Relaxed surfaces of Mn23B2C4 (Imm2)

Miller indices refer to the conventional cell with roughly a = 7.4 Å, b = 10.5 Å, c = 7.4 Å. A slab's termination, or an adsorbate's site, needn't be the most stable one. Unless it was free, the lattice is the bulk crystal's, which may come from another functional.

A (110) slab (4 B, 8 C and 46 Mn atoms, net moment 4.4 μB), relaxed in r2SCAN with the first 22 atoms held:
58
Lattice="7.6098 0 0 -3.72 6.5766 0 0 0 25.3657" pbc="T T F"
Mn 2.563 4.403 10.524
Mn 2.482 0 11.084
C 0.926 3.4 11.31
B 4.341 3.43 11.269
C 2.666 6.272 11.321
Mn 5.118 1.4 11.642
Mn 0.005 1.425 11.656
Mn -1.143 3.7 11.696
Mn 2.565 2.304 11.936
Mn 0.798 5.448 11.943
Mn 4.384 5.415 11.985
Mn 4.382 3.315 13.403
Mn 0.808 3.411 13.381
Mn 2.613 6.442 13.403
Mn 3.848 0.682 13.708
Mn 1.224 0.812 13.662
Mn -1.254 5.141 13.669
C 4.264 5.376 14.047
B 2.579 2.433 14.138
C 0.98 5.318 14.065
Mn -1.2 2.21 14.265
Mn 2.621 4.418 14.854
Mn 2.613 1.94 7.035
Mn -2.956 5.61 7.011
Mn 0.578 5.565 7.096
Mn 6.367 0.698 7.438
Mn 0.146 2.914 7.364
Mn 5.018 2.961 7.353
C 0.883 0.97 7.823
C 4.305 1.005 7.856
B -1.19 4.555 7.854
Mn 2.622 4.34 8.074
Mn 2.55 0.014 8.553
Mn 5.013 -0.001 9.523
Mn 1.315 2.151 9.496
Mn 6.28 2.318 9.509
Mn 3.737 2.231 9.582
Mn 0.135 4.428 9.628
Mn -2.474 4.589 9.59
Mn 3.859 6.552 9.571
Mn 5.089 0 15.75
Mn 2.468 0.131 15.837
Mn 7.508 0.078 15.837
Mn 1.249 2.368 15.843
Mn -0.021 4.337 15.753
Mn 5.054 4.43 15.782
Mn 3.93 2.272 15.853
Mn 6.33 2.251 16.818
Mn 2.547 4.417 17.294
C 4.671 1.184 17.467
C -1.187 4.184 17.487
B 0.52 1.213 17.572
Mn 0.109 5.841 17.889
Mn -2.493 5.761 18.021
Mn 2.644 1.615 18.071
Mn 6.313 0.211 18.302
Mn 4.651 3.23 18.31
Mn 0.495 3.227 18.39

A (011) slab (4 B, 8 C and 46 Mn atoms, net moment 0.4 μB), relaxed in r2SCAN with the first 22 atoms held:
58
Lattice="7.6388 0 0 3.8194 6.6177 0 0 0 25.1765" pbc="T T F"
Mn 3.819 5.084 10.377
Mn 3.819 0.653 11.081
C 7.639 0.426 11.255
C 5.499 4.136 11.292
C 9.779 4.136 11.292
Mn 7.639 4.434 11.513
Mn 1.305 2.176 11.57
Mn 6.333 2.176 11.57
Mn 5.568 6.093 11.841
Mn 9.71 6.093 11.841
Mn 3.819 3.03 11.858
Mn 7.639 0.552 13.319
Mn 5.575 4.022 13.319
Mn 9.702 4.022 13.319
Mn 2.507 1.375 13.52
Mn 5.132 1.375 13.52
Mn 7.639 5.627 13.535
C 3.819 3.118 13.925
B 5.575 6.02 13.999
B 9.703 6.02 13.999
Mn 7.639 2.891 14.075
Mn 3.819 5.097 14.796
Mn 6.052 6.37 6.967
Mn 9.226 6.37 6.967
Mn 3.819 2.776 7.134
Mn 7.639 1.224 7.167
Mn 6.259 3.735 7.208
Mn 9.019 3.735 7.208
Mn 3.819 5.248 7.843
C 7.639 5.363 7.823
B 1.987 1.718 7.918
B 5.652 1.718 7.918
Mn 3.819 0.762 8.657
Mn 7.639 2.801 9.245
Mn 6.359 5.123 9.45
Mn 8.918 5.123 9.45
Mn 1.265 0.589 9.564
Mn 6.373 0.589 9.564
Mn 2.56 2.941 9.556
Mn 5.078 2.941 9.556
Mn 3.819 0.609 15.568
Mn 2.518 2.893 15.634
Mn 5.121 2.893 15.634
Mn 1.287 0.687 15.709
Mn 6.352 0.687 15.709
Mn 6.407 4.966 15.71
Mn 8.871 4.966 15.71
Mn 7.639 2.81 16.65
Mn 3.819 4.993 17.227
C 1.73 1.871 17.445
C 5.909 1.871 17.445
C 7.639 4.803 17.423
Mn 3.819 2.145 17.725
Mn 6.282 6.498 17.823
Mn 8.996 6.498 17.823
Mn 7.639 0.801 18.198
Mn 5.934 3.849 18.215
Mn 9.343 3.849 18.215

A (100) slab (6 B, 12 C and 69 Mn atoms, net moment 2.2 μB), relaxed in r2SCAN with the first 29 atoms held:
87
Lattice="7.5557 0 0 -0.0626 10.823 0 0 0 24.4735" pbc="T T F"
Mn 6.318 1.786 11
Mn 3.772 1.908 10.964
Mn 1.301 5.403 10.959
Mn 3.642 8.975 11.007
Mn 6.21 8.957 10.987
Mn 4.985 4.15 11.443
C 3.409 5.434 11.374
B 6.707 5.453 11.45
Mn 5.001 6.694 11.451
B 2.961 0.041 11.758
C 7.218 0.023 11.834
Mn 1.255 1.283 11.758
Mn 1.176 9.562 11.766
Mn 2.464 3.546 12.222
Mn 7.451 3.563 12.202
Mn 2.508 7.197 12.209
Mn -0.037 7.319 12.245
Mn 5.047 10.815 12.249
Mn 3.082 1.254 13.514
Mn 7.044 1.254 13.514
C 1.23 2.371 13.514
Mn 5.041 2.75 13.514
Mn 3.762 5.318 13.514
Mn 1.099 5.381 13.514
Mn 6.101 5.506 13.514
Mn 4.969 8.055 13.514
C 1.243 8.447 13.514
Mn 3.003 9.532 13.514
Mn 6.953 9.545 13.514
Mn 5.179 0.024 6.978
Mn 0.02 3.626 7.027
Mn 2.548 3.743 7.118
Mn -0.039 7.121 7.108
Mn 2.454 7.074 7.073
Mn 1.288 1.307 7.452
Mn 1.226 9.57 7.465
C 7.117 10.811 7.735
B 3.189 0.008 7.764
Mn 5.011 6.689 7.819
Mn 5 4.123 7.88
C 3.308 5.44 8.036
B 6.74 5.355 7.982
Mn 6.324 1.822 8.318
Mn 3.684 8.879 8.281
Mn 6.325 8.961 8.346
Mn 3.715 1.92 8.435
Mn 1.233 5.379 8.511
Mn 4.834 10.773 9.617
Mn 2.353 0.063 9.704
Mn 1.274 2.678 9.672
C 5.029 3.003 9.727
Mn 6.812 4.104 9.698
Mn 3.238 4.173 9.698
Mn 3.253 6.666 9.692
Mn 6.782 6.667 9.709
C 5.014 7.823 9.723
Mn 1.226 8.117 9.722
Mn -0.048 10.783 9.727
Mn 2.521 7.2 14.85
Mn -0.031 7.317 14.824
Mn 5.019 10.766 14.839
Mn 2.481 3.545 14.885
Mn 7.454 3.576 14.852
C 7.206 0.033 15.126
B 2.938 0.02 15.218
Mn 1.185 9.56 15.239
Mn 1.252 1.285 15.268
Mn 4.969 4.158 15.517
Mn 4.966 6.658 15.521
C 3.376 5.405 15.626
B 6.697 5.456 15.61
Mn 6.296 1.753 16.106
Mn 3.635 9.023 16.15
Mn 6.238 8.988 16.121
Mn 3.753 1.776 16.265
Mn 1.294 5.4 16.42
C 5.064 2.992 17.084
C 4.985 7.893 17.105
Mn 1.196 8.1 17.177
Mn 7.47 10.748 17.243
Mn 1.251 2.661 17.259
Mn 2.342 0.032 17.357
Mn 6.675 4.081 17.474
Mn 6.612 6.691 17.465
Mn 3.385 6.763 17.484
Mn 3.429 4.14 17.573
Mn 4.9 10.628 17.732

A (121) slab (6 B, 12 C and 69 Mn atoms, net moment 0.7 μB), relaxed in r2SCAN with the first 29 atoms held:
87
Lattice="7.6408 0 0 -0.0517 10.7442 0 0 0 24.5387" pbc="T T F"
Mn 1.354 1.949 10.945
Mn 6.369 1.895 10.98
Mn 5.086 4.559 10.976
B 1.344 4.786 11.042
Mn 7.111 5.951 11.03
Mn 3.056 8.484 11.025
Mn 7.169 8.48 11.001
Mn 3.927 1.858 11.109
Mn 3.074 5.994 11.06
C 1.258 9.547 11.08
Mn 5.114 9.903 11.072
Mn 7.623 0.07 12.241
Mn 5.145 7.275 12.206
Mn 2.59 0.036 12.286
Mn -0.008 3.617 12.334
Mn 2.659 3.656 12.373
C 2.979 7.259 12.69
Mn 1.265 5.949 12.834
B 7.23 7.274 12.791
Mn 1.318 8.482 12.809
Mn 5.151 3.164 13.027
Mn 5.15 0.67 13.064
C 6.811 1.835 13.211
C 3.454 1.858 13.182
Mn 3.842 5.477 13.497
Mn 3.833 9.135 13.513
Mn 1.285 1.886 13.587
Mn 6.369 5.409 13.594
Mn 6.538 9.164 13.552
Mn 5.177 7.614 6.796
Mn 6.712 3.142 7.042
Mn 3.446 0.524 7.104
Mn 6.713 0.572 7.06
Mn 3.471 3.171 7.083
Mn 2.449 7.239 7.15
Mn 0.021 7.185 7.291
Mn 1.196 9.9 7.281
B 5.086 9.901 7.34
Mn 1.24 4.54 7.357
C 5.077 4.284 7.47
Mn 1.288 1.853 8.087
Mn 6.364 5.47 8.327
Mn 3.802 5.54 8.39
Mn 3.719 8.88 8.445
Mn 6.356 9.003 8.602
C 6.779 1.857 8.948
Mn 5.074 0.527 9.047
B 3.329 1.86 9.025
Mn 5.153 3.051 9.036
Mn 1.243 8.487 9.239
Mn 1.274 6.025 9.279
C 2.917 7.19 9.448
C 7.225 7.213 9.434
Mn 0.027 3.726 9.643
Mn 7.626 0.088 9.674
Mn 2.723 3.774 9.71
Mn 2.53 0 9.758
Mn 5.067 7.254 9.775
Mn 6.951 0.675 14.827
Mn 3.422 3.14 14.795
Mn 6.925 3.178 14.825
C 5.143 4.298 14.819
Mn 2.518 7.298 14.809
Mn 5.178 7.336 14.793
Mn 1.278 9.965 14.836
Mn 3.355 0.615 14.863
Mn 1.353 4.585 14.872
Mn 0.114 7.231 14.878
B 5.18 10.222 14.86
Mn 1.379 1.961 15.999
Mn 6.475 5.447 16.14
Mn 3.813 5.462 16.103
Mn 3.773 9.04 16.186
Mn 6.534 9.105 16.225
C 6.857 1.911 16.437
B 3.476 1.935 16.547
Mn 5.204 0.61 16.718
Mn 5.146 3.216 16.685
C 2.964 7.22 16.841
C 7.149 7.297 16.817
Mn 1.342 8.529 17.052
Mn 1.284 5.982 17.15
Mn 0.077 0.246 17.346
Mn 7.566 3.539 17.525
Mn 2.559 3.672 17.467
Mn 5.085 7.244 17.504
Mn 2.613 0.204 17.597

A (001) slab (6 B, 12 C and 69 Mn atoms, net moment 7.6 μB), relaxed in r2SCAN with the first 29 atoms held:
87
Lattice="7.6388 0 0 0 10.8232 0 0 0 24.4981" pbc="T T F"
Mn 3.819 5.492 10.918
Mn 2.071 1.312 11.019
Mn 5.568 1.312 11.019
Mn 0 8.23 11.025
C 3.819 8.503 11.031
Mn 2.063 9.592 11.05
Mn 5.575 9.592 11.05
C 3.819 2.427 11.08
Mn 0 2.713 11.067
Mn 1.265 5.471 11.12
Mn 6.374 5.471 11.12
Mn 0 10.786 12.143
Mn 2.514 3.684 12.338
Mn 5.125 3.684 12.338
Mn 2.527 7.336 12.272
Mn 5.111 7.336 12.272
B 2.064 0.02 12.749
B 5.575 0.02 12.749
Mn 3.819 1.352 12.846
Mn 3.819 9.63 12.877
Mn 0 6.752 13.018
Mn 0 4.22 13.062
C 1.68 5.452 13.228
C 5.959 5.452 13.228
Mn 1.312 1.914 13.482
Mn 6.327 1.914 13.482
Mn 3.819 5.571 13.58
Mn 1.269 8.981 13.571
Mn 6.37 8.981 13.571
Mn 0 10.691 6.804
Mn 1.576 4.095 7.13
Mn 6.063 4.095 7.13
Mn 1.578 6.742 7.096
Mn 6.061 6.742 7.096
Mn 2.556 10.82 7.236
Mn 5.082 10.82 7.236
Mn 3.819 2.741 7.305
Mn 3.819 8.166 7.365
C 0 2.967 7.553
C 0 8.016 7.551
Mn 3.819 5.403 8.065
Mn 1.273 1.744 8.444
Mn 6.366 1.744 8.444
Mn 1.298 9.129 8.495
Mn 6.341 9.129 8.495
B 1.771 5.398 9.011
B 5.868 5.398 9.011
Mn 0 4.213 9.126
Mn 0 6.716 9.151
Mn 3.819 1.288 9.26
Mn 3.819 9.606 9.307
C 2.186 0.008 9.474
C 5.453 0.008 9.474
Mn 2.503 7.31 9.698
Mn 5.136 7.31 9.698
Mn 0 0.08 9.806
Mn 2.52 3.525 9.757
Mn 5.119 3.525 9.757
Mn 0 0.094 14.749
Mn 2.638 0.049 14.816
Mn 5.001 0.049 14.816
C 0 3.081 14.752
Mn 1.776 4.199 14.817
Mn 5.863 4.199 14.817
Mn 1.725 6.747 14.784
Mn 5.914 6.747 14.784
Mn 3.819 8.144 14.847
Mn 3.819 2.735 14.868
C 0 7.857 14.884
Mn 1.358 1.895 16.067
Mn 6.281 1.895 16.067
Mn 3.819 5.446 16.07
Mn 1.341 9.127 16.101
Mn 6.298 9.127 16.101
B 1.691 5.452 16.456
B 5.948 5.452 16.456
Mn 0 4.158 16.61
C 2.088 0.108 16.736
C 5.551 0.108 16.736
Mn 0 6.811 16.712
Mn 3.819 9.672 16.872
Mn 3.819 1.343 17.018
Mn 2.499 7.293 17.322
Mn 5.14 7.293 17.322
Mn 0 0.102 17.42
Mn 2.49 3.667 17.448
Mn 5.149 3.667 17.448
